Relaxed point defects in Tl2CS3 (C2/c)

Each is one defect in a periodic cell, named by the atoms that it adds and removes. Nearby atoms may have rearranged, and its site needn't be the most stable one. Unless it was free, the lattice is the bulk crystal's, which may come from another functional.

P in place of one S atom (C8PS23Tl16, charge -1), relaxed in r2SCAN+rVV10:
48
Lattice="4.5424 6.2294 -7.9042 -4.5424 6.2294 7.9042 11.3563 0 0.3241" pbc="T T T"
C 3.405 5.955 -5.926
S 9.073 7.372 -5.763
Tl 6.686 5.123 -4.874
Tl 12.405 8.305 -4.755
S 3.925 6.817 -4.542
S 9.559 3.738 -4.362
S 6.33 8.712 -3.201
S 12.041 5.617 -3.079
Tl 3.55 4.196 -2.865
Tl 9.271 7.3 -2.713
C 1.158 6.487 -2.012
S 1.165 8.203 -2.005
S 1.125 1.974 -1.949
C 6.8 3.364 -1.812
S 6.818 5.076 -1.803
C 6.826 9.593 -1.819
Tl 4.354 1.07 -0.913
Tl 4.404 7.362 -0.905
Tl 10.077 10.428 -0.762
Tl 10.068 4.223 -0.615
S 1.634 5.621 -0.61
S 1.578 11.847 -0.547
S 7.286 2.483 -0.427
S 7.32 8.726 -0.428
S 4.074 9.966 0.735
S 4.032 3.725 0.755
S 9.709 0.589 0.915
S 9.737 6.913 0.907
Tl 1.217 2.071 1.122
Tl 1.244 8.22 1.078
Tl 6.94 11.35 1.243
Tl 7.095 5.108 1.278
C -1.137 5.992 1.977
C 4.54 2.861 2.141
S 4.528 7.389 2.142
C 4.54 9.103 2.141
P 10.207 4.243 2.305
S 10.204 10.47 2.302
Tl 1.984 5.11 2.997
Tl 7.834 8.221 3.2
S -0.656 6.913 3.372
S 5.054 3.725 3.524
S 1.757 8.725 4.704
Tl -0.985 4.216 4.898
S 7.438 5.62 4.891
Tl 4.679 7.36 5.186
S 2.293 5.076 6.076
C 7.924 6.487 6.288

P in place of one S atom (C8PS23Tl16, charge +1), loosely relaxed in r2SCAN+rVV10:
48
Lattice="4.5424 6.2294 -7.9042 -4.5424 6.2294 7.9042 11.3563 0 0.3241" pbc="T T T"
C 3.437 5.991 -5.974
S 9.052 7.405 -5.714
Tl 6.67 5.166 -4.847
Tl 12.351 8.231 -4.763
S 3.887 6.912 -4.603
S 9.57 3.732 -4.41
S 6.324 8.701 -3.191
S 12.024 5.605 -3.113
Tl 3.614 4.248 -2.891
Tl 9.236 7.361 -2.67
S 1.244 1.982 -1.993
S 1.189 8.169 -2.011
C 6.851 3.385 -1.775
S 6.863 5.099 -1.77
C 6.79 9.589 -1.805
C 12.505 6.454 -1.699
Tl 10.264 3.994 -1.197
Tl 4.457 7.281 -0.952
Tl 4.431 1.185 -0.839
Tl 10.136 10.461 -0.773
S 1.576 5.567 -0.631
S 1.674 11.847 -0.619
S 7.337 2.504 -0.391
S 7.32 8.746 -0.407
S 4 9.96 0.743
S 9.745 0.592 0.846
S 4.032 3.754 0.786
Tl 1.37 8.195 1.031
Tl 1.278 2.032 1.082
S 9.672 6.52 1.057
Tl 6.952 11.361 1.215
Tl 6.852 5.079 1.298
P 10.069 4.499 2.013
S -1.043 10.504 1.972
S 4.454 7.369 2.13
C 4.5 9.081 2.124
C 4.508 2.888 2.19
C -1.094 6.063 2.336
Tl 2.091 5.08 3.017
Tl 7.726 8.3 3.213
S 4.98 3.752 3.591
S -0.622 6.985 3.621
S 1.817 8.761 4.726
S 7.442 5.645 4.849
Tl -1.07 4.246 5.193
Tl 4.523 7.188 5.174
C -3.382 6.496 5.902
S 2.152 5.072 6.097

P in place of one S atom (C8PS23Tl16, charge +3), loosely relaxed in r2SCAN+rVV10:
48
Lattice="4.5424 6.2294 -7.9042 -4.5424 6.2294 7.9042 11.3563 0 0.3241" pbc="T T T"
Tl 11.46 5.329 -6.502
C 3.424 6.227 -5.918
S 8.373 7.503 -5.811
Tl 6.491 5 -4.965
S 4.085 6.992 -4.536
Tl 12.481 8.385 -4.525
S 9.61 3.824 -4.379
S 12.006 5.745 -3.065
S 6.326 8.905 -3.065
Tl 3.523 4.373 -2.874
Tl 9.043 7.345 -2.735
Tl 3.236 10.123 -2.257
S 1.24 2.037 -2.011
C 6.709 3.342 -1.883
S 6.754 5.053 -1.938
C 6.873 9.701 -1.659
C 12.428 6.545 -1.61
S 12.242 8.249 -1.492
Tl 10.096 4.187 -1.172
Tl 4.524 1.02 -1.055
Tl 4.547 7.271 -0.859
Tl 10.001 10.612 -0.722
S 1.632 5.632 -0.611
S 7.177 2.499 -0.464
S 1.493 11.962 -0.492
S 7.326 8.803 -0.272
S 3.938 3.862 0.673
Tl 1.395 2.208 0.832
S 9.737 6.583 0.818
S 4.001 10.008 0.799
S 9.742 0.935 0.961
Tl 6.842 5.1 1.091
Tl 1.327 8.145 1.155
C 10.36 5.472 1.849
C 4.337 2.909 2.026
P -0.791 3.773 1.985
S 4.644 7.438 2.175
C 4.565 9.148 2.165
S 10.067 10.751 2.273
S -0.218 5.584 3.075
Tl 7.701 8.243 3.078
S 5.162 3.578 3.376
Tl 2.691 5.194 3.35
S 1.651 8.673 4.649
S 7.52 5.688 4.863
Tl 4.704 7.435 5.25
C -3.395 6.546 5.951
S 2.467 5.188 6.277

P in place of one S atom (C8PS23Tl16, atomic moments summing to 0.5 μB), relaxed in r2SCAN+rVV10:
48
Lattice="4.5424 6.2294 -7.9042 -4.5424 6.2294 7.9042 11.3563 0 0.3241" pbc="T T T"
S 9.069 7.39 -5.761
C 14.758 5.974 -5.602
Tl 6.681 5.138 -4.851
Tl 12.337 8.235 -4.743
S 3.883 6.839 -4.53
S 9.569 3.745 -4.377
S 6.289 8.733 -3.22
S 11.974 5.598 -3.032
Tl 3.545 4.213 -2.875
Tl 9.238 7.366 -2.718
S 1.132 1.977 -1.954
C 6.836 3.381 -1.79
S 6.895 5.095 -1.781
C 6.782 9.613 -1.837
C 12.492 6.485 -1.66
S 12.503 8.199 -1.674
Tl 4.38 1.136 -0.901
Tl 4.434 7.313 -0.905
Tl 10.12 4.237 -0.806
Tl 10.071 10.446 -0.75
S 1.633 5.629 -0.589
S 1.635 11.835 -0.59
S 7.316 2.497 -0.406
S 7.301 8.756 -0.447
S 4.052 9.973 0.748
S 4.058 3.753 0.752
S 9.743 0.612 0.904
S 9.706 6.873 0.896
Tl 1.273 2.016 1.115
Tl 1.267 8.242 1.082
Tl 6.938 11.362 1.222
Tl 7.006 5.104 1.28
C 4.537 2.877 2.143
S 4.523 7.384 2.141
C 4.535 9.099 2.139
P 10.196 4.285 2.304
C 10.211 6.019 2.304
S 10.202 10.489 2.302
Tl 2.061 5.11 3.003
Tl 7.804 8.242 3.197
S -0.626 6.869 3.386
S 5.024 3.753 3.531
S 1.767 8.757 4.725
S 7.435 5.629 4.874
Tl -1.051 4.238 5.093
Tl 4.644 7.313 5.183
S 2.209 5.098 6.057
C 7.937 6.492 6.263

P in place of one S atom (C8PS23Tl16, charge +2, atomic moments summing to 0.6 μB), loosely relaxed in r2SCAN+rVV10:
48
Lattice="4.5424 6.2294 -7.9042 -4.5424 6.2294 7.9042 11.3563 0 0.3241" pbc="T T T"
S 9.005 7.369 -5.747
C 14.78 6.104 -5.645
Tl 6.625 5.162 -4.908
Tl 12.368 8.377 -4.653
S 3.912 7.007 -4.595
S 9.638 3.726 -4.419
S 12.026 5.739 -3.094
S 6.378 8.674 -3.117
Tl 3.62 4.355 -2.898
Tl 9.173 7.302 -2.661
S 1.388 1.974 -2.076
S 6.733 5.153 -1.863
S 1.194 8.26 -1.94
C 6.797 3.439 -1.816
C 6.863 9.559 -1.73
C 12.474 6.546 -1.647
Tl 10.389 3.906 -1.307
Tl 4.489 1.135 -0.903
Tl 4.384 7.355 -0.947
Tl 10.106 10.54 -0.798
S 1.646 11.836 -0.668
S 1.491 5.624 -0.582
S 7.309 2.614 -0.412
S 7.392 8.726 -0.33
S 3.975 3.697 0.738
S 4.041 10.009 0.753
S 9.708 0.701 0.857
Tl 1.326 1.951 1.008
Tl 6.536 5.166 1.148
S 9.453 6.009 1.147
Tl 1.369 8.273 1.103
Tl 7.004 11.412 1.284
S -1.055 10.619 1.977
C 4.501 2.844 2.141
P 10.181 4.212 2.12
S 4.35 7.394 2.143
C 4.507 9.1 2.125
C -1.085 5.835 2.374
Tl 2.184 5.019 3.122
Tl 7.791 8.278 3.169
S 5.047 3.718 3.514
S -0.589 6.889 3.519
S 1.788 8.767 4.7
S 7.432 5.657 4.791
Tl 4.511 7.26 5.198
Tl -0.951 4.209 5.322
C -3.345 6.491 5.836
S 2.25 5.047 6.154
